Relaxed crystal structures

RhI2Cl (C2/m), relaxed in r2SCAN+rVV10:
{"group": "C2/m", "cell": {"a": 6.676, "b": 11.108, "c": 6.715, "beta": 108.03}, "sites": [["Rh", "4g", 0, 0.1604, 0], ["I", "8j", 0.2431, 0.326, 0.2334], ["Cl", "4i", 0.2001, 0, 0.2111]]}

RhBr3 (C2/m), relaxed in r2SCAN+rVV10:
{"group": "C2/m", "cell": {"a": 6.297, "b": 10.908, "c": 6.337, "beta": 108.16}, "sites": [["Rh", "4g", 0, 0.1666, 0], ["Br", "8j", 0.2472, 0.3254, 0.2325], ["Br", "4i", 0.2235, 0, 0.2348]]}

PtRhSe2I2 (P2/m), relaxed in r2SCAN+rVV10:
{"group": "P2/m", "cell": {"a": 13.912, "b": 3.761, "c": 6.309, "beta": 94.37}, "sites": [["Pt", "1a", 0, 0, 0], ["Pt", "1d", 0.5, 0, 0], ["Rh", "2n", 0.2268, 0.5, 0.0439], ["Se", "2n", 0.0764, 0.5, 0.2172], ["Se", "2m", 0.1559, 0, 0.8259], ["I", "2m", 0.3005, 0, 0.32], ["I", "2n", 0.3907, 0.5, 0.8261]]}

RhI2Cl (Cmc21), relaxed in r2SCAN+rVV10:
{"group": "Cmc2_1", "cell": {"a": 11.099, "b": 6.688, "c": 12.794}, "sites": [["Rh", "8b", 0.1604, 0.1513, 0.25], ["I", "8b", 0.3261, 0.3214, 0.3662], ["I", "8b", 0.3255, 0.98, 0.1334], ["Cl", "4a", 0, 0.2857, 0.3553], ["Cl", "4a", 0, 0.0177, 0.1443]]}

RhI3 (P-1), relaxed in r2SCAN+rVV10:
{"group": "P-1", "cell": {"a": 7.873, "b": 10.377, "c": 7.544, "alpha": 121.22, "beta": 103.98, "gamma": 79.02}, "sites": [["Rh", "2i", 0.2502, -0.0016, 0.0001], ["Rh", "2i", 0.9215, 0.3387, 0.0163], ["I", "2i", 0.0078, 0.1886, 0.2317], ["I", "2i", 0.5097, 0.1808, 0.2406], ["I", "2i", 0.1537, 0.1391, 0.7741], ["I", "2i", 0.6689, 0.1468, 0.7813], ["I", "2i", 0.169, 0.5356, 0.2269], ["I", "2i", 0.7008, 0.5304, 0.2813]]}

PtRhSeBr5 (P-1), relaxed in r2SCAN+rVV10:
{"group": "P-1", "cell": {"a": 7.325, "b": 9.676, "c": 7.114, "alpha": 121.87, "beta": 104.49, "gamma": 78.51}, "sites": [["Rh", "2i", 0.2433, 0.9987, -0.0015], ["Pt", "2i", 0.9186, 0.3342, 0.0102], ["Se", "2i", 0.0061, 0.1839, 0.2177], ["Br", "2i", 0.5101, 0.1888, 0.2533], ["Br", "2i", 0.1507, 0.1321, 0.7673], ["Br", "2i", 0.6685, 0.1411, 0.7782], ["Br", "2i", 0.1714, 0.5259, 0.2338], ["Br", "2i", 0.7026, 0.5275, 0.2685]]}

PtRhSeBr5 (P-1), relaxed in r2SCAN+rVV10:
{"group": "P-1", "cell": {"a": 7.337, "b": 9.665, "c": 5.971, "alpha": 93.47, "beta": 89.21, "gamma": 78.23}, "sites": [["Rh", "2i", 0.244, 0.9989, 0.9971], ["Pt", "2i", 0.9161, 0.3304, 0.0037], ["Se", "2i", 0.9691, 0.1149, 0.2138], ["Br", "2i", 0.4647, 0.1114, 0.2435], ["Br", "2i", 0.1866, 0.2054, 0.7574], ["Br", "2i", 0.7054, 0.2113, 0.7726], ["Br", "2i", 0.1316, 0.4457, 0.2304], ["Br", "2i", 0.6578, 0.4403, 0.2653]]}

PtRhSBr5 (P-1), relaxed in r2SCAN+rVV10:
{"group": "P-1", "cell": {"a": 7.257, "b": 9.539, "c": 5.94, "alpha": 94, "beta": 89.37, "gamma": 78.32}, "sites": [["Rh", "2i", 0.2375, 0.999, 0.997], ["Pt", "2i", 0.917, 0.3266, -0.0022], ["S", "2i", 0.9696, 0.1173, 0.1928], ["Br", "2i", 0.4644, 0.1162, 0.2367], ["Br", "2i", 0.1865, 0.2008, 0.7442], ["Br", "2i", 0.7072, 0.206, 0.7581], ["Br", "2i", 0.1333, 0.4456, 0.2285], ["Br", "2i", 0.6572, 0.4393, 0.2631]]}

PtRhSI5 (P-1), relaxed in r2SCAN+rVV10:
{"group": "P-1", "cell": {"a": 7.721, "b": 10.078, "c": 6.404, "alpha": 96.44, "beta": 89.4, "gamma": 78.31}, "sites": [["Rh", "2i", 0.2292, 0.9981, 0.9971], ["Pt", "2i", 0.9196, 0.3214, 0.9894], ["S", "2i", 0.9694, 0.1227, 0.1691], ["I", "2i", 0.4614, 0.1248, 0.2281], ["I", "2i", 0.1885, 0.1868, 0.7317], ["I", "2i", 0.7127, 0.192, 0.7432], ["I", "2i", 0.1344, 0.4528, 0.2229], ["I", "2i", 0.6543, 0.444, 0.2662]]}

PtRhSBr5 (P-1), relaxed in r2SCAN+rVV10:
{"group": "P-1", "cell": {"a": 7.247, "b": 9.525, "c": 6.207, "alpha": 105.94, "beta": 89.31, "gamma": 78.26}, "sites": [["Rh", "2i", 0.2379, 0.9984, 0.9977], ["Pt", "2i", 0.9161, 0.3278, 0.0014], ["S", "2i", 0.9619, 0.1446, 0.1947], ["Br", "2i", 0.4555, 0.1475, 0.2404], ["Br", "2i", 0.1964, 0.1656, 0.7489], ["Br", "2i", 0.7137, 0.1763, 0.7633], ["Br", "2i", 0.1246, 0.4799, 0.2285], ["Br", "2i", 0.6462, 0.4762, 0.2653]]}
